Relaxed structures from a DFT study of Bi on Cu's site at the top of the slip by 1/2[1-10] on (110) in Cu (Fm-3m)

They can include metastable forms and reference structures, such as a clean host or a free molecule. Learned potentials proposed many of the starting structures, and made any amorphous part.

A guest at one site (BiCu135), relaxed in r2SCAN with the slip held:
136
Lattice="5.0568 -7.1514 0 5.0568 7.1514 0 0 -1.7878 21.5596" pbc="T T T"
Cu 3.795 -5.361 0.697
Cu 6.319 -5.361 0.697
Cu 1.264 -1.792 0.696
Cu 3.792 -1.783 0.704
Cu 6.322 -1.783 0.704
Cu 8.85 -1.792 0.696
Cu 3.79 1.785 0.702
Cu 6.324 1.785 0.702
Cu 5.057 -7.152 1.944
Cu 2.53 -3.576 1.952
Cu 5.057 -3.569 1.954
Cu 7.583 -3.576 1.952
Cu 2.524 0 1.955
Cu 5.057 0.002 1.963
Cu 7.589 0 1.955
Cu 5.057 3.568 1.952
Cu 3.793 -5.36 3.199
Cu 6.32 -5.36 3.199
Cu 1.264 -1.792 3.198
Cu 3.791 -1.783 3.216
Cu 6.322 -1.783 3.216
Cu 8.85 -1.792 3.198
Cu 3.79 1.784 3.217
Cu 6.324 1.784 3.217
Cu 5.057 -7.153 4.428
Cu 2.53 -3.576 4.457
Cu 5.057 -3.567 4.457
Cu 7.584 -3.576 4.457
Cu 2.53 0 4.464
Cu 5.057 0.001 4.483
Cu 7.583 0 4.464
Cu 5.057 3.568 4.456
Cu 3.787 -5.363 5.693
Cu 6.327 -5.363 5.693
Cu 1.27 -1.79 5.693
Cu 3.798 -1.786 5.738
Cu 6.315 -1.786 5.738
Cu 8.844 -1.79 5.693
Cu 3.797 1.789 5.738
Cu 6.317 1.789 5.738
Cu 5.057 -7.154 6.875
Cu 2.529 -3.575 6.954
Cu 5.057 -3.593 6.956
Cu 7.585 -3.575 6.954
Cu 2.553 0 6.969
Cu 5.057 0.004 7.006
Cu 7.561 0 6.969
Cu 5.057 3.59 6.957
Cu 3.721 -5.324 8.189
Cu 6.393 -5.324 8.189
Cu 1.337 -1.83 8.189
Cu 8.777 -1.83 8.189
Cu 3.823 -1.832 8.292
Cu 6.29 -1.832 8.292
Cu 3.823 1.834 8.296
Cu 6.291 1.834 8.296
Cu 5.057 -3.655 9.45
Cu 2.531 -3.575 9.481
Cu 7.582 -3.575 9.481
Cu 2.694 0 9.45
Cu 5.057 0.001 9.475
Cu 7.419 0 9.45
Cu 5.057 3.656 9.452
Bi 5.057 -7.153 9.594
Cu 5.057 -1.829 10.938
Cu 5.057 1.828 10.943
Cu 2.502 -1.789 11.001
Cu 7.611 -1.789 11.001
Cu 2.504 1.789 11.001
Cu 7.609 1.789 11.001
Cu 5.057 -5.227 11.209
Cu 5.057 5.228 11.213
Cu 3.798 -0.002 12.113
Cu 6.315 -0.002 12.113
Cu 3.769 -3.523 12.217
Cu 6.345 -3.523 12.217
Cu 3.769 3.523 12.22
Cu 6.345 3.523 12.22
Cu 1.27 0.002 12.271
Cu 8.843 0.002 12.271
Cu 2.516 -1.778 13.485
Cu 5.057 -1.76 13.454
Cu 7.597 -1.778 13.485
Cu 2.517 1.778 13.484
Cu 5.057 1.758 13.456
Cu 7.597 1.778 13.484
Cu 5.057 -5.341 13.576
Cu 5.057 5.345 13.578
Cu 3.788 -3.552 14.738
Cu 6.325 -3.552 14.738
Cu 3.786 -0.001 14.705
Cu 6.327 -0.001 14.705
Cu 3.789 3.552 14.739
Cu 6.324 3.552 14.739
Cu 1.26 0.001 14.767
Cu 8.854 0.001 14.767
Cu 5.057 -5.349 16.023
Cu 2.522 -1.786 15.991
Cu 5.057 -1.773 15.976
Cu 7.592 -1.786 15.991
Cu 2.523 1.786 15.991
Cu 5.057 1.772 15.979
Cu 7.591 1.786 15.991
Cu 5.057 5.349 16.025
Cu 3.791 -3.564 17.245
Cu 6.323 -3.564 17.245
Cu 3.788 -0.001 17.234
Cu 6.326 -0.001 17.234
Cu 3.792 3.565 17.246
Cu 6.322 3.565 17.246
Cu 1.26 0 17.257
Cu 8.853 0 17.257
Cu 5.057 -5.355 18.509
Cu 2.523 -1.788 18.498
Cu 5.057 -1.781 18.492
Cu 7.59 -1.788 18.498
Cu 2.525 1.787 18.498
Cu 5.057 1.78 18.493
Cu 7.589 1.787 18.498
Cu 5.057 5.357 18.509
Cu 3.789 -0.002 19.749
Cu 6.325 -0.002 19.749
Cu 3.791 -3.569 19.754
Cu 6.322 -3.569 19.754
Cu 1.262 0.001 19.756
Cu 8.852 0.001 19.756
Cu 3.793 3.57 19.753
Cu 6.32 3.57 19.753
Cu 5.057 -5.356 21.009
Cu 2.525 -1.787 21.007
Cu 5.057 -1.784 21.006
Cu 7.589 -1.787 21.007
Cu 2.526 1.788 21.005
Cu 5.057 1.78 21.004
Cu 7.587 1.788 21.005
Cu 5.057 5.36 21.008

A guest at one site (BiCu135), relaxed in r2SCAN with the slip held:
136
Lattice="5.0568 -7.1514 0 5.0568 7.1514 0 0 -1.7878 21.5596" pbc="T T T"
Cu 3.795 -5.363 0.696
Cu 6.321 -5.364 0.689
Cu 1.264 -1.793 0.696
Cu 3.794 -1.788 0.692
Cu 6.321 -1.784 0.694
Cu 8.848 -1.788 0.692
Cu 3.79 1.788 0.696
Cu 6.321 1.788 0.7
Cu 5.057 -7.153 1.948
Cu 5.058 -3.574 1.948
Cu 7.584 -3.574 1.948
Cu 2.528 -0.002 1.948
Cu 2.531 -3.578 1.956
Cu 5.056 0.002 1.955
Cu 7.586 0.002 1.955
Cu 5.054 3.573 1.956
Cu 3.792 -5.363 3.212
Cu 6.321 -5.364 3.187
Cu 1.264 -1.79 3.208
Cu 3.793 -1.788 3.203
Cu 6.321 -1.786 3.207
Cu 8.848 -1.788 3.203
Cu 3.793 1.788 3.212
Cu 6.321 1.789 3.218
Cu 5.054 -7.15 4.455
Cu 2.525 -3.576 4.472
Cu 5.054 -3.578 4.455
Cu 7.588 -3.578 4.455
Cu 2.531 0.002 4.455
Cu 5.061 0.002 4.472
Cu 7.581 0.002 4.472
Cu 5.061 3.575 4.472
Cu 3.776 -5.363 5.739
Cu 6.321 -5.365 5.667
Cu 1.264 -1.78 5.729
Cu 3.792 -1.788 5.7
Cu 6.321 -1.797 5.727
Cu 8.849 -1.788 5.7
Cu 3.809 1.788 5.739
Cu 6.321 1.79 5.746
Cu 5.005 -7.198 6.95
Cu 2.58 -0.047 6.95
Cu 2.51 -3.553 6.985
Cu 5.005 -3.53 6.951
Cu 7.637 -3.53 6.951
Cu 5.075 -0.021 6.983
Cu 7.567 -0.021 6.983
Cu 5.075 3.598 6.985
Cu 3.667 -5.364 8.332
Cu 6.321 -1.862 8.314
Cu 3.793 -1.788 8.251
Cu 8.849 -1.788 8.251
Cu 1.264 -1.715 8.315
Cu 3.918 1.788 8.332
Cu 6.321 1.789 8.296
Bi 6.321 -5.362 8.446
Cu 2.465 -3.53 9.455
Cu 5.12 -0.047 9.451
Cu 7.522 -0.047 9.451
Cu 5.12 3.621 9.455
Cu 4.88 -7.247 9.611
Cu 4.878 -3.479 9.612
Cu 7.763 -3.479 9.612
Cu 2.705 -0.095 9.611
Cu 5.024 1.785 10.93
Cu 7.618 1.785 10.93
Cu 5.058 -5.363 11.06
Cu 2.518 -1.853 11.068
Cu 5.068 -1.72 11.066
Cu 7.574 -1.72 11.066
Cu 2.527 1.788 11.06
Cu 5.067 5.298 11.068
Cu 3.808 -3.583 12.178
Cu 6.321 -3.55 12.163
Cu 1.264 -0.023 12.161
Cu 3.777 0.007 12.181
Cu 8.865 0.007 12.181
Cu 6.321 0.062 12.173
Cu 6.321 3.511 12.171
Cu 3.777 3.569 12.178
Cu 5.07 -5.363 13.489
Cu 2.526 -1.804 13.493
Cu 5.058 -1.773 13.492
Cu 7.583 -1.773 13.492
Cu 2.515 1.789 13.489
Cu 5.041 1.788 13.458
Cu 7.601 1.788 13.458
Cu 5.059 5.347 13.493
Cu 3.798 -3.578 14.717
Cu 6.321 -3.567 14.716
Cu 1.264 -0.008 14.715
Cu 3.786 0.002 14.717
Cu 6.321 0.016 14.713
Cu 8.855 0.002 14.717
Cu 3.788 3.573 14.717
Cu 6.321 3.56 14.714
Cu 5.061 -5.363 15.979
Cu 2.528 -1.794 15.982
Cu 5.056 -1.782 15.981
Cu 7.586 -1.782 15.981
Cu 2.524 1.788 15.979
Cu 5.052 1.787 15.974
Cu 7.59 1.787 15.974
Cu 5.057 5.358 15.982
Cu 3.795 -3.576 17.23
Cu 6.321 -3.571 17.228
Cu 1.264 -0.003 17.228
Cu 3.79 0.001 17.23
Cu 6.321 0.004 17.228
Cu 8.852 0.001 17.23
Cu 3.791 3.575 17.23
Cu 6.321 3.57 17.23
Cu 5.059 -5.363 18.486
Cu 2.528 -1.79 18.489
Cu 5.055 -1.785 18.488
Cu 7.586 -1.785 18.488
Cu 2.526 1.788 18.486
Cu 5.054 1.786 18.487
Cu 7.588 1.786 18.487
Cu 5.058 5.362 18.489
Cu 3.794 -3.576 19.742
Cu 6.321 -3.572 19.741
Cu 1.264 -0.001 19.742
Cu 3.79 0.001 19.744
Cu 6.321 0.002 19.743
Cu 8.852 0.001 19.744
Cu 3.791 3.575 19.742
Cu 6.321 3.571 19.742
Cu 5.059 -5.362 20.998
Cu 2.528 -1.79 20.999
Cu 5.056 -1.785 21.001
Cu 7.586 -1.785 21.001
Cu 2.527 1.789 20.998
Cu 5.055 1.786 21
Cu 7.587 1.786 21
Cu 5.057 5.361 20.999

A guest at one site (BiCu135), relaxed in r2SCAN with the slip held:
136
Lattice="5.0568 -7.1514 0 5.0568 7.1514 0 0 -1.7878 21.5596" pbc="T T T"
Cu 3.794 -5.359 0.676
Cu 6.32 -5.359 0.676
Cu 1.263 -1.792 0.677
Cu 3.791 -1.783 0.691
Cu 6.323 -1.783 0.691
Cu 8.85 -1.792 0.677
Cu 3.789 1.783 0.692
Cu 6.325 1.783 0.692
Cu 5.057 -7.152 1.908
Cu 2.529 -3.576 1.937
Cu 5.057 -3.567 1.94
Cu 7.584 -3.576 1.937
Cu 2.526 0 1.947
Cu 7.588 0 1.947
Cu 5.057 3.567 1.941
Cu 5.057 0 1.959
Cu 3.789 -5.36 3.184
Cu 6.324 -5.36 3.184
Cu 1.267 -1.792 3.184
Cu 3.795 -1.783 3.215
Cu 6.319 -1.783 3.215
Cu 8.846 -1.792 3.184
Cu 3.794 1.784 3.215
Cu 6.319 1.784 3.215
Cu 5.057 -7.153 4.36
Cu 2.528 -3.576 4.441
Cu 7.585 -3.576 4.441
Cu 5.057 -3.576 4.458
Cu 2.543 0.001 4.474
Cu 5.057 0.002 4.493
Cu 7.571 0.001 4.474
Cu 5.057 3.573 4.459
Cu 3.731 -5.283 5.69
Cu 6.383 -5.283 5.69
Cu 1.325 -1.869 5.689
Cu 8.788 -1.869 5.689
Cu 3.81 -1.821 5.75
Cu 6.304 -1.821 5.75
Cu 3.81 1.821 5.753
Cu 6.304 1.821 5.753
Bi 5.057 -7.151 7.049
Cu 2.528 -3.576 7.047
Cu 5.057 -3.603 7.03
Cu 7.585 -3.576 7.047
Cu 2.648 0 7.006
Cu 5.057 0 6.994
Cu 7.465 0 7.006
Cu 5.057 3.602 7.031
Cu 3.8 -1.811 8.318
Cu 6.314 -1.811 8.318
Cu 3.799 1.81 8.323
Cu 6.315 1.81 8.323
Cu 3.751 -5.302 8.482
Cu 6.363 -5.302 8.482
Cu 1.306 -1.848 8.48
Cu 8.807 -1.848 8.48
Cu 5.057 -0.002 9.445
Cu 5.057 -3.523 9.527
Cu 2.589 -0.002 9.498
Cu 7.525 -0.002 9.498
Cu 5.057 3.525 9.528
Cu 2.529 -3.575 9.573
Cu 7.584 -3.575 9.573
Cu 5.057 -7.149 9.707
Cu 5.057 -5.289 11.035
Cu 2.506 -1.763 11.013
Cu 7.607 -1.763 11.013
Cu 5.057 -1.739 11.006
Cu 5.057 1.737 11.005
Cu 2.505 1.762 11.01
Cu 7.609 1.762 11.01
Cu 5.057 5.292 11.034
Cu 3.784 -3.541 12.159
Cu 6.33 -3.541 12.159
Cu 1.242 0 12.157
Cu 3.78 0 12.183
Cu 6.334 0 12.183
Cu 8.871 0 12.157
Cu 3.785 3.541 12.158
Cu 6.328 3.541 12.158
Cu 5.057 -5.347 13.468
Cu 2.516 -1.786 13.467
Cu 5.057 -1.779 13.468
Cu 7.598 -1.786 13.467
Cu 2.517 1.786 13.465
Cu 5.057 1.779 13.469
Cu 7.596 1.786 13.465
Cu 5.057 5.346 13.469
Cu 3.79 -3.568 14.703
Cu 6.323 -3.568 14.703
Cu 1.258 0 14.699
Cu 3.787 0 14.71
Cu 6.326 0 14.71
Cu 8.856 0 14.699
Cu 3.792 3.568 14.703
Cu 6.322 3.568 14.703
Cu 5.057 -5.357 15.963
Cu 2.524 -1.788 15.965
Cu 5.057 -1.785 15.967
Cu 7.59 -1.788 15.965
Cu 2.525 1.788 15.965
Cu 5.057 1.783 15.969
Cu 7.588 1.788 15.965
Cu 5.057 5.36 15.964
Cu 3.791 -3.572 17.218
Cu 6.323 -3.572 17.218
Cu 1.262 0.001 17.213
Cu 3.789 -0.002 17.222
Cu 6.324 -0.002 17.222
Cu 8.852 0.001 17.213
Cu 3.793 3.572 17.217
Cu 6.32 3.572 17.217
Cu 5.057 -5.359 18.473
Cu 2.524 -1.787 18.476
Cu 5.057 -1.787 18.478
Cu 7.589 -1.787 18.476
Cu 2.527 1.787 18.474
Cu 5.057 1.783 18.477
Cu 7.587 1.787 18.474
Cu 5.057 5.363 18.472
Cu 3.791 -3.572 19.733
Cu 6.322 -3.572 19.733
Cu 1.262 0.003 19.727
Cu 3.79 -0.003 19.735
Cu 6.324 -0.003 19.735
Cu 8.852 0.003 19.727
Cu 3.794 3.572 19.729
Cu 6.32 3.572 19.729
Cu 5.057 -5.356 20.987
Cu 2.524 -1.788 20.989
Cu 5.057 -1.787 20.995
Cu 7.589 -1.788 20.989
Cu 2.527 1.788 20.985
Cu 5.057 1.78 20.989
Cu 7.586 1.788 20.985
Cu 5.057 5.364 20.978

A guest at one site (BiCu135), relaxed in r2SCAN with the slip held:
136
Lattice="5.0568 -7.1514 0 5.0568 7.1514 0 0 -1.7878 21.5596" pbc="T T T"
Bi 6.321 -5.363 0.714
Cu 1.264 -1.78 0.716
Cu 3.793 -1.788 0.716
Cu 6.321 -1.795 0.714
Cu 8.849 -1.788 0.716
Cu 3.916 1.788 0.715
Cu 6.321 1.788 0.715
Cu 8.726 1.788 0.715
Cu 2.513 -3.554 1.999
Cu 5.073 -0.023 1.997
Cu 7.569 -0.023 1.997
Cu 5.072 3.597 1.999
Cu 4.997 -7.235 2.068
Cu 4.998 -3.491 2.07
Cu 7.644 -3.491 2.07
Cu 2.588 -0.083 2.068
Cu 3.782 -5.364 3.278
Cu 1.264 -1.795 3.298
Cu 3.793 -1.788 3.318
Cu 6.321 -1.779 3.296
Cu 8.849 -1.788 3.318
Cu 3.804 1.787 3.278
Cu 6.321 1.786 3.253
Cu 6.321 -5.362 3.403
Cu 2.527 -3.583 4.535
Cu 5.058 0.006 4.535
Cu 7.584 0.006 4.535
Cu 5.058 3.568 4.535
Cu 5.054 -7.156 4.568
Cu 5.055 -3.57 4.569
Cu 7.587 -3.57 4.569
Cu 2.531 -0.005 4.568
Cu 3.796 -5.363 5.809
Cu 1.264 -1.798 5.818
Cu 3.792 -1.788 5.822
Cu 6.321 -1.778 5.817
Cu 8.85 -1.788 5.822
Cu 3.789 1.788 5.809
Cu 6.321 1.787 5.795
Cu 6.321 -5.363 5.856
Cu 2.531 -3.582 7.045
Cu 5.053 0.006 7.045
Cu 7.589 0.006 7.045
Cu 5.055 3.57 7.045
Cu 5.058 -7.156 7.061
Cu 5.058 -3.571 7.06
Cu 7.584 -3.571 7.06
Cu 2.527 -0.005 7.061
Cu 6.321 1.787 8.347
Cu 3.798 -5.363 8.356
Cu 6.321 -5.363 8.375
Cu 1.264 -1.794 8.36
Cu 3.791 -1.788 8.362
Cu 6.321 -1.782 8.359
Cu 8.851 -1.788 8.362
Cu 3.788 1.788 8.356
Cu 5.058 -7.155 9.507
Cu 2.529 -3.581 9.498
Cu 5.057 -3.571 9.507
Cu 7.585 -3.571 9.507
Cu 2.528 -0.003 9.507
Cu 5.055 0.004 9.497
Cu 7.587 0.004 9.497
Cu 5.057 3.57 9.498
Cu 5.058 -5.363 10.973
Cu 2.528 -1.794 10.975
Cu 5.055 -1.781 10.976
Cu 7.587 -1.781 10.976
Cu 2.528 1.788 10.973
Cu 5.054 1.786 10.976
Cu 7.587 1.786 10.976
Cu 5.057 5.357 10.975
Cu 3.795 -3.576 12.117
Cu 6.321 -3.571 12.114
Cu 1.264 -0.002 12.113
Cu 3.789 0 12.12
Cu 6.321 0.003 12.123
Cu 8.853 0 12.12
Cu 3.79 3.575 12.117
Cu 6.321 3.57 12.12
Cu 5.059 -5.361 13.421
Cu 2.527 -1.792 13.423
Cu 5.056 -1.784 13.427
Cu 7.586 -1.784 13.427
Cu 2.526 1.791 13.421
Cu 5.053 1.785 13.428
Cu 7.589 1.785 13.428
Cu 5.058 5.36 13.423
Cu 1.264 0 14.646
Cu 3.794 -3.576 14.658
Cu 6.321 -3.568 14.659
Cu 3.788 0 14.662
Cu 6.321 0.001 14.669
Cu 8.854 0 14.662
Cu 3.791 3.576 14.658
Cu 6.321 3.567 14.661
Cu 5.058 -5.359 15.916
Cu 2.527 -1.793 15.916
Cu 5.055 -1.782 15.93
Cu 7.587 -1.782 15.93
Cu 2.527 1.793 15.916
Cu 5.053 1.782 15.931
Cu 7.589 1.782 15.931
Cu 5.058 5.359 15.916
Cu 1.264 0 17.137
Cu 3.794 -3.576 17.169
Cu 6.321 -3.565 17.173
Cu 3.789 0 17.182
Cu 6.321 0.001 17.195
Cu 8.853 0 17.182
Cu 3.792 3.576 17.169
Cu 6.321 3.565 17.175
Cu 5.054 -5.358 18.419
Cu 2.53 -1.794 18.419
Cu 2.531 1.793 18.419
Cu 5.055 5.357 18.419
Cu 5.058 -1.78 18.452
Cu 7.584 -1.78 18.452
Cu 5.057 1.781 18.452
Cu 7.585 1.781 18.452
Cu 1.264 -0.002 19.587
Cu 3.792 -3.575 19.673
Cu 6.321 -3.567 19.693
Cu 3.803 0 19.714
Cu 6.321 0.002 19.738
Cu 8.838 0 19.714
Cu 3.793 3.576 19.673
Cu 6.321 3.565 19.696
Cu 4.997 -5.279 20.923
Cu 2.588 -1.873 20.922
Cu 2.589 1.872 20.923
Cu 4.997 5.278 20.922
Cu 5.072 -1.809 20.992
Cu 7.57 -1.809 20.992
Cu 5.072 1.81 20.993
Cu 7.569 1.81 20.993

A guest at one site (BiCu135), relaxed in r2SCAN with the slip held:
136
Lattice="5.0568 -7.1514 0 5.0568 7.1514 0 0 -1.7878 21.5596" pbc="T T T"
Cu 1.249 -1.766 0.734
Cu 8.865 -1.766 0.734
Cu 3.809 1.765 0.732
Cu 6.305 1.765 0.732
Cu 3.733 -1.703 0.806
Cu 6.381 -1.703 0.806
Cu 1.325 1.704 0.804
Cu 8.789 1.704 0.804
Cu 5.057 -7.159 2.031
Cu 2.517 -3.576 2.011
Cu 7.597 -3.576 2.011
Cu 5.057 0.01 2.029
Cu 5.057 3.574 1.987
Cu 5.057 -3.574 2.135
Cu 2.528 0 2.052
Cu 7.585 0 2.052
Cu 3.79 -5.368 3.309
Cu 6.323 -5.368 3.309
Cu 1.263 -1.796 3.275
Cu 3.791 -1.782 3.309
Cu 6.323 -1.782 3.309
Cu 8.851 -1.796 3.275
Cu 3.793 1.794 3.274
Cu 6.32 1.794 3.274
Cu 5.057 -7.162 4.547
Cu 2.531 -3.576 4.539
Cu 7.582 -3.576 4.539
Cu 5.057 0.01 4.545
Cu 5.057 3.575 4.526
Cu 5.057 -3.575 4.582
Cu 2.528 0 4.551
Cu 7.586 0 4.551
Cu 3.794 -5.368 5.817
Cu 6.319 -5.368 5.817
Cu 1.266 -1.794 5.801
Cu 3.794 -1.783 5.816
Cu 6.32 -1.783 5.816
Cu 8.847 -1.794 5.801
Cu 3.789 1.793 5.799
Cu 6.325 1.793 5.799
Cu 5.057 -7.159 7.045
Cu 2.533 -3.576 7.042
Cu 7.581 -3.576 7.042
Cu 2.527 0 7.047
Cu 5.057 0.008 7.043
Cu 7.586 0 7.047
Cu 5.057 3.575 7.037
Cu 5.057 -3.576 7.056
Cu 1.266 -1.791 8.346
Cu 8.848 -1.791 8.346
Cu 3.79 1.79 8.345
Cu 6.324 1.79 8.345
Cu 3.795 -5.365 8.355
Cu 6.319 -5.365 8.355
Cu 3.794 -1.785 8.353
Cu 6.32 -1.785 8.353
Cu 5.057 -7.159 9.494
Cu 2.53 -3.576 9.493
Cu 5.057 -3.572 9.499
Cu 7.584 -3.576 9.493
Cu 2.527 0.001 9.495
Cu 5.057 0.007 9.493
Cu 7.586 0.001 9.495
Cu 5.057 3.573 9.49
Cu 5.057 -5.367 10.961
Cu 2.529 -1.789 10.965
Cu 5.057 -1.78 10.966
Cu 7.584 -1.789 10.965
Cu 2.527 1.789 10.968
Cu 5.057 1.79 10.97
Cu 7.587 1.789 10.968
Cu 5.057 5.357 10.968
Cu 3.795 -3.574 12.105
Cu 6.319 -3.574 12.105
Cu 1.263 -0.003 12.107
Cu 3.791 0.003 12.114
Cu 6.323 0.003 12.114
Cu 8.85 -0.003 12.107
Cu 3.79 3.573 12.115
Cu 6.324 3.573 12.115
Cu 5.057 -5.363 13.404
Cu 2.53 -1.788 13.414
Cu 5.057 -1.781 13.415
Cu 7.584 -1.788 13.414
Cu 2.524 1.788 13.418
Cu 5.057 1.789 13.424
Cu 7.589 1.788 13.418
Cu 5.057 5.355 13.417
Cu 3.794 -3.571 14.644
Cu 6.319 -3.571 14.644
Cu 1.263 -0.005 14.644
Cu 8.851 -0.005 14.644
Cu 3.79 0.006 14.66
Cu 6.323 0.006 14.66
Cu 3.789 3.57 14.661
Cu 6.325 3.57 14.661
Cu 5.057 -5.364 15.879
Cu 2.529 -1.788 15.909
Cu 5.057 -1.777 15.914
Cu 7.584 -1.788 15.909
Cu 2.525 1.788 15.921
Cu 5.057 1.789 15.934
Cu 7.588 1.788 15.921
Cu 5.057 5.353 15.915
Cu 3.79 -3.571 17.152
Cu 6.323 -3.571 17.152
Cu 1.266 -0.006 17.151
Cu 3.794 0.008 17.185
Cu 6.32 0.008 17.185
Cu 8.847 -0.006 17.151
Cu 3.793 3.569 17.186
Cu 6.32 3.569 17.186
Cu 5.057 -5.365 18.325
Cu 2.528 -1.788 18.409
Cu 5.057 -1.78 18.429
Cu 7.585 -1.788 18.409
Cu 2.54 1.788 18.449
Cu 7.574 1.788 18.449
Cu 5.057 5.354 18.431
Cu 5.057 1.79 18.473
Cu 3.732 -3.492 19.656
Cu 6.381 -3.492 19.656
Cu 1.324 -0.085 19.654
Cu 8.79 -0.085 19.654
Cu 3.808 -0.022 19.726
Cu 6.305 -0.022 19.726
Cu 3.809 3.598 19.728
Cu 6.305 3.598 19.728
Bi 5.057 -5.364 21.01
Cu 2.528 -1.788 21.01
Cu 5.057 -1.796 21.009
Cu 7.585 -1.788 21.01
Cu 2.651 1.788 21.01
Cu 5.057 1.788 21.01
Cu 7.462 1.788 21.01
Cu 5.057 5.372 21.01
